Relaxed structures: Fm-3m MgO(100) on R-3m RbNdS2(0001)

10 cells of MgO(100) on 6 of RbNdS2(0001), with [001] along [1-210]; the film is strained by +4.2% and +0.3% in the plane and −0.9% along its normal. The learned potential PET-MAD placed the film on the substrate, for up to three pairs of terminations. DFT then relaxed up to 6 Å on each side of the interface, with the rest of the substrate held and the rest of the film rigid, and the same atoms of each slab alone.

The interface (90 Mg, 18 Nd, 90 O, 18 Rb and 36 S atoms), relaxed in r2SCAN+rVV10:
252
Lattice="-8.3916 0 0 -2.0979 -10.901 0 0 0 56" pbc="T T F"
Rb -8.423 -7.284 6.674
Rb -2.129 -3.65 6.674
Rb -4.227 -0.017 6.674
S -6.323 -8.492 8.664
S -2.084 -8.468 8.713
S -8.421 -4.859 8.664
S -4.182 -4.834 8.713
S -6.28 -1.2 8.713
S -2.127 -1.225 8.664
Nd -4.185 -9.681 10.218
Nd -6.283 -6.048 10.218
Nd -8.381 -2.414 10.218
Nd -8.411 -9.698 10.291
Nd -2.118 -6.064 10.291
Nd -4.216 -2.43 10.291
S -6.276 -10.887 11.832
S -8.374 -7.254 11.832
S -4.22 -7.279 11.83
S -6.317 -3.645 11.83
S -2.08 -3.62 11.832
S -0.024 -0.011 11.83
Rb -6.294 -8.479 14.087
Rb -2.098 -8.479 14.087
Rb -8.392 -4.845 14.087
Rb -4.196 -4.845 14.087
Rb -6.294 -1.211 14.087
Rb -2.098 -1.211 14.087
S -8.392 -9.69 16.38
S -4.196 -9.69 16.38
S -6.294 -6.056 16.38
S -2.098 -6.056 16.38
S -8.392 -2.422 16.38
S -4.196 -2.422 16.38
Nd -8.392 -7.267 17.906
Nd -4.196 -7.267 17.906
Nd -6.294 -3.634 17.906
Nd -2.098 -3.634 17.906
Nd -4.196 0 17.906
Nd 0 0 17.906
S -6.294 -8.479 19.431
S -2.098 -8.479 19.431
S -8.392 -4.845 19.431
S -4.196 -4.845 19.431
S -6.294 -1.211 19.431
S -2.098 -1.211 19.431
Rb -8.392 -9.69 21.725
Rb -4.196 -9.69 21.725
Rb -6.294 -6.056 21.725
Rb -2.098 -6.056 21.725
Rb -8.392 -2.422 21.725
Rb -4.196 -2.422 21.725
S -10.468 -10.885 24.045
S -8.416 -7.28 24.032
S -4.173 -7.253 24.046
S -6.27 -3.62 24.045
S -2.121 -3.645 24.032
S -4.218 -0.011 24.03
Nd -6.277 -8.467 25.536
Nd -8.375 -4.833 25.535
Nd -2.082 -1.198 25.537
Nd -2.121 -8.488 25.61
Nd -4.215 -4.854 25.609
Nd -6.314 -1.221 25.604
S -8.371 -9.674 27.126
S -4.219 -9.699 27.077
S -6.312 -6.064 27.074
S -2.074 -6.04 27.128
S -8.409 -2.429 27.072
S -4.176 -2.406 27.127
Rb -6.282 -10.881 29.095
Rb -8.345 -7.244 29.093
Rb -2.058 -3.604 29.088
O -7.241 -6.893 32.638
O -0.943 -4.71 32.638
O -3.032 -2.531 32.636
O -5.127 -0.347 32.635
O -9.326 -9.065 32.655
Mg -7.233 -9.07 32.714
O -5.14 -9.076 32.656
Mg -3.038 -9.071 32.677
Mg -9.341 -6.892 32.721
Mg -5.131 -6.888 32.677
O -3.035 -6.89 32.671
Mg -7.227 -4.702 32.686
O -5.133 -4.711 32.671
Mg -3.045 -4.722 32.711
O -7.233 -2.53 32.672
Mg -5.139 -2.54 32.685
Mg -0.929 -2.52 32.709
Mg -7.237 -0.353 32.678
O -0.941 -0.351 32.671
Mg -3.026 -0.348 32.719
Mg -9.333 -9.075 34.754
O -7.233 -9.071 34.763
Mg -5.133 -9.066 34.754
O -3.037 -9.071 34.759
O -9.329 -6.888 34.766
Mg -7.231 -6.887 34.753
O -5.139 -6.893 34.757
Mg -3.042 -6.896 34.757
O -7.236 -4.713 34.758
Mg -5.137 -4.712 34.754
O -3.034 -4.708 34.764
Mg -0.938 -4.708 34.755
Mg -7.23 -2.528 34.754
O -5.131 -2.527 34.757
Mg -3.038 -2.532 34.754
O -0.941 -2.533 34.764
Mg -5.137 -0.354 34.752
O -3.039 -0.353 34.765
O -7.229 -0.348 34.757
Mg -0.935 -0.345 34.757
O -9.331 -9.071 36.835
Mg -7.233 -9.071 36.836
O -5.135 -9.071 36.835
Mg -3.037 -9.071 36.837
Mg -9.33 -6.89 36.837
O -7.233 -6.891 36.835
Mg -5.136 -6.891 36.837
O -3.038 -6.891 36.835
Mg -7.233 -4.711 36.836
O -5.135 -4.71 36.834
Mg -3.037 -4.71 36.837
O -0.939 -4.71 36.836
O -7.232 -2.53 36.834
Mg -5.134 -2.53 36.836
O -3.037 -2.53 36.836
Mg -0.939 -2.53 36.837
O -5.135 -0.35 36.835
Mg -3.038 -0.35 36.837
Mg -7.231 -0.35 36.836
O -0.938 -0.35 36.835
Mg -9.331 -9.071 38.912
O -7.233 -9.071 38.912
Mg -5.135 -9.071 38.912
O -3.037 -9.071 38.912
O -9.331 -6.891 38.912
Mg -7.233 -6.891 38.912
O -5.135 -6.891 38.912
Mg -3.037 -6.891 38.912
O -7.233 -4.71 38.912
Mg -5.135 -4.71 38.912
O -3.037 -4.71 38.912
Mg -0.939 -4.71 38.912
Mg -7.233 -2.53 38.912
O -5.135 -2.53 38.912
Mg -3.037 -2.53 38.912
O -0.939 -2.53 38.912
O -7.233 -0.35 38.912
Mg -5.135 -0.35 38.912
O -3.037 -0.35 38.912
Mg -0.939 -0.35 38.912
O -9.331 -9.071 40.984
Mg -7.233 -9.071 40.984
O -5.135 -9.071 40.984
Mg -3.037 -9.071 40.984
Mg -9.331 -6.891 40.984
O -7.233 -6.891 40.984
Mg -5.135 -6.891 40.984
O -3.037 -6.891 40.984
Mg -7.233 -4.71 40.984
O -5.135 -4.71 40.984
Mg -3.037 -4.71 40.984
O -0.939 -4.71 40.984
O -7.233 -2.53 40.984
Mg -5.135 -2.53 40.984
O -3.037 -2.53 40.984
Mg -0.939 -2.53 40.984
Mg -7.233 -0.35 40.984
O -5.135 -0.35 40.984
Mg -3.037 -0.35 40.984
O -0.939 -0.35 40.984
Mg -9.331 -9.071 43.057
O -7.233 -9.071 43.057
Mg -5.135 -9.071 43.057
O -3.037 -9.071 43.057
O -9.331 -6.891 43.057
Mg -7.233 -6.891 43.057
O -5.135 -6.891 43.057
Mg -3.037 -6.891 43.057
O -7.233 -4.71 43.057
Mg -5.135 -4.71 43.057
O -3.037 -4.71 43.057
Mg -0.939 -4.71 43.057
Mg -7.233 -2.53 43.057
O -5.135 -2.53 43.057
Mg -3.037 -2.53 43.057
O -0.939 -2.53 43.057
O -7.233 -0.35 43.057
Mg -5.135 -0.35 43.057
O -3.037 -0.35 43.057
Mg -0.939 -0.35 43.057
O -9.332 -9.072 45.117
Mg -7.234 -9.072 45.133
O -5.136 -9.072 45.117
Mg -3.038 -9.072 45.133
Mg -9.332 -6.892 45.133
O -7.234 -6.892 45.117
Mg -5.136 -6.892 45.133
O -3.038 -6.892 45.117
Mg -7.234 -4.711 45.133
O -5.136 -4.712 45.117
Mg -3.038 -4.711 45.133
O -0.941 -4.712 45.117
O -7.234 -2.532 45.117
Mg -5.136 -2.531 45.133
O -3.038 -2.532 45.117
Mg -0.94 -2.531 45.133
Mg -7.234 -0.351 45.133
O -5.136 -0.352 45.117
Mg -3.038 -0.351 45.133
O -0.941 -0.352 45.117
Mg -9.332 -9.07 47.206
O -7.235 -9.074 47.188
Mg -5.136 -9.07 47.206
O -3.039 -9.074 47.188
O -9.333 -6.894 47.188
Mg -7.234 -6.89 47.206
O -5.137 -6.894 47.188
Mg -3.038 -6.89 47.206
O -7.235 -4.714 47.188
Mg -5.136 -4.71 47.206
O -3.039 -4.714 47.188
Mg -0.94 -4.71 47.206
Mg -7.234 -2.53 47.206
O -5.137 -2.533 47.188
Mg -3.038 -2.53 47.206
O -0.941 -2.533 47.188
O -7.235 -0.353 47.188
O -3.039 -0.353 47.188
Mg -5.136 -0.35 47.206
Mg -0.94 -0.35 47.206
O -9.331 -9.074 49.292
Mg -7.233 -9.073 49.27
O -5.136 -9.074 49.292
Mg -3.038 -9.073 49.27
Mg -9.331 -6.893 49.27
O -7.234 -6.894 49.292
Mg -5.135 -6.893 49.27
O -3.038 -6.894 49.292
Mg -7.233 -4.713 49.27
O -5.136 -4.714 49.292
Mg -3.038 -4.713 49.27
O -0.94 -4.714 49.292
O -7.234 -2.534 49.292
Mg -5.135 -2.533 49.27
O -3.038 -2.534 49.292
Mg -0.94 -2.533 49.27
Mg -7.233 -0.352 49.27
O -5.136 -0.353 49.292
Mg -3.038 -0.352 49.27
O -0.94 -0.353 49.292

The strained slab of Fm-3m MgO(100) alone (90 Mg and 90 O atoms), relaxed in r2SCAN+rVV10:
180
Lattice="-8.3916 0 0 -2.0979 -10.901 0 0 0 30.24" pbc="T T F"
O -9.33 -9.068 6.796
Mg -7.232 -9.068 6.839
O -5.134 -9.068 6.796
Mg -3.037 -9.068 6.839
Mg -9.33 -6.888 6.839
O -7.232 -6.888 6.796
Mg -5.134 -6.888 6.839
O -3.037 -6.888 6.796
Mg -7.232 -4.707 6.839
O -5.134 -4.707 6.796
Mg -3.037 -4.707 6.839
O -0.939 -4.707 6.796
O -7.232 -2.527 6.796
Mg -5.135 -2.527 6.839
O -3.037 -2.527 6.796
Mg -0.939 -2.527 6.839
Mg -7.232 -0.347 6.839
O -5.134 -0.347 6.796
Mg -3.037 -0.347 6.839
O -0.939 -0.347 6.796
Mg -9.33 -9.068 8.891
O -7.232 -9.068 8.899
Mg -5.134 -9.068 8.891
O -3.037 -9.068 8.899
O -9.33 -6.888 8.899
Mg -7.232 -6.888 8.891
O -5.134 -6.887 8.899
Mg -3.037 -6.887 8.891
O -7.232 -4.707 8.899
Mg -5.134 -4.707 8.891
O -3.037 -4.707 8.899
Mg -0.939 -4.707 8.891
Mg -7.232 -2.527 8.891
O -5.134 -2.527 8.899
Mg -3.037 -2.527 8.891
O -0.939 -2.527 8.899
O -7.232 -0.347 8.899
Mg -5.134 -0.347 8.891
O -3.037 -0.347 8.899
Mg -0.939 -0.347 8.891
O -9.33 -9.068 10.971
Mg -7.232 -9.068 10.972
O -5.134 -9.068 10.971
Mg -3.037 -9.067 10.972
Mg -9.33 -6.887 10.972
O -7.232 -6.887 10.971
Mg -5.134 -6.887 10.972
O -3.037 -6.887 10.971
Mg -7.232 -4.707 10.972
O -5.134 -4.707 10.971
Mg -3.037 -4.707 10.972
O -0.939 -4.707 10.971
O -7.232 -2.527 10.971
Mg -5.134 -2.527 10.972
O -3.036 -2.527 10.971
Mg -0.939 -2.527 10.972
Mg -7.232 -0.347 10.972
O -5.134 -0.347 10.971
Mg -3.036 -0.347 10.972
O -0.939 -0.347 10.971
Mg -9.33 -9.067 13.047
O -7.232 -9.067 13.047
Mg -5.134 -9.067 13.047
O -3.036 -9.067 13.047
O -9.33 -6.887 13.047
Mg -7.232 -6.887 13.047
O -5.134 -6.887 13.047
Mg -3.036 -6.887 13.047
O -7.232 -4.707 13.047
Mg -5.134 -4.707 13.047
O -3.036 -4.707 13.047
Mg -0.939 -4.707 13.047
Mg -7.232 -2.527 13.047
O -5.134 -2.527 13.047
Mg -3.036 -2.527 13.047
O -0.939 -2.527 13.047
O -7.232 -0.346 13.047
Mg -5.134 -0.346 13.047
O -3.036 -0.346 13.047
Mg -0.939 -0.346 13.047
O -9.33 -9.067 15.12
Mg -7.232 -9.067 15.12
O -5.134 -9.067 15.12
Mg -3.036 -9.067 15.12
Mg -9.33 -6.887 15.12
O -7.232 -6.887 15.12
Mg -5.134 -6.887 15.12
O -3.036 -6.887 15.12
Mg -7.232 -4.707 15.12
O -5.134 -4.707 15.12
Mg -3.036 -4.707 15.12
O -0.939 -4.707 15.12
O -7.232 -2.527 15.12
Mg -5.134 -2.527 15.12
O -3.036 -2.527 15.12
Mg -0.939 -2.527 15.12
Mg -7.232 -0.346 15.12
O -5.134 -0.346 15.12
Mg -3.036 -0.346 15.12
O -0.939 -0.346 15.12
Mg -9.33 -9.067 17.193
O -7.232 -9.067 17.193
Mg -5.134 -9.067 17.193
O -3.036 -9.067 17.193
O -9.33 -6.887 17.193
Mg -7.232 -6.887 17.193
O -5.134 -6.887 17.193
Mg -3.036 -6.887 17.193
O -7.232 -4.707 17.193
Mg -5.134 -4.707 17.193
O -3.036 -4.707 17.193
Mg -0.939 -4.707 17.193
Mg -7.232 -2.527 17.193
O -5.134 -2.527 17.193
Mg -3.036 -2.527 17.193
O -0.939 -2.527 17.193
O -7.232 -0.346 17.193
Mg -5.134 -0.346 17.193
O -3.036 -0.346 17.193
Mg -0.939 -0.346 17.193
O -9.332 -9.069 19.253
Mg -7.234 -9.068 19.269
O -5.136 -9.069 19.253
Mg -3.038 -9.068 19.269
Mg -9.331 -6.888 19.269
O -7.234 -6.889 19.253
Mg -5.136 -6.888 19.269
O -3.038 -6.889 19.253
Mg -7.234 -4.708 19.269
O -5.136 -4.709 19.253
Mg -3.038 -4.708 19.269
O -0.94 -4.709 19.253
O -7.234 -2.528 19.253
Mg -5.136 -2.528 19.269
O -3.038 -2.528 19.253
Mg -0.94 -2.528 19.269
Mg -7.234 -0.348 19.269
O -5.136 -0.348 19.253
Mg -3.038 -0.348 19.269
O -0.94 -0.348 19.253
Mg -9.331 -9.067 21.342
O -7.234 -9.07 21.324
Mg -5.136 -9.067 21.342
O -3.038 -9.07 21.324
O -9.332 -6.89 21.324
Mg -7.233 -6.887 21.342
O -5.136 -6.89 21.324
Mg -3.038 -6.887 21.342
O -7.234 -4.71 21.324
Mg -5.136 -4.707 21.342
O -3.038 -4.71 21.324
Mg -0.94 -4.707 21.342
Mg -7.233 -2.526 21.342
O -5.136 -2.53 21.324
Mg -3.038 -2.526 21.342
O -0.941 -2.53 21.324
O -7.234 -0.35 21.324
Mg -5.135 -0.346 21.342
O -3.038 -0.35 21.324
Mg -0.94 -0.346 21.342
O -9.331 -9.071 23.428
Mg -7.233 -9.07 23.406
O -5.135 -9.071 23.428
Mg -3.037 -9.07 23.406
Mg -9.331 -6.89 23.406
O -7.233 -6.891 23.428
Mg -5.135 -6.89 23.406
O -3.037 -6.891 23.428
Mg -7.233 -4.71 23.406
O -5.135 -4.71 23.428
Mg -3.037 -4.71 23.406
O -0.939 -4.71 23.428
O -7.233 -2.53 23.428
Mg -5.135 -2.529 23.406
O -3.037 -2.53 23.428
Mg -0.939 -2.529 23.406
Mg -7.233 -0.349 23.406
O -5.135 -0.35 23.428
Mg -3.037 -0.349 23.406
O -0.939 -0.35 23.428
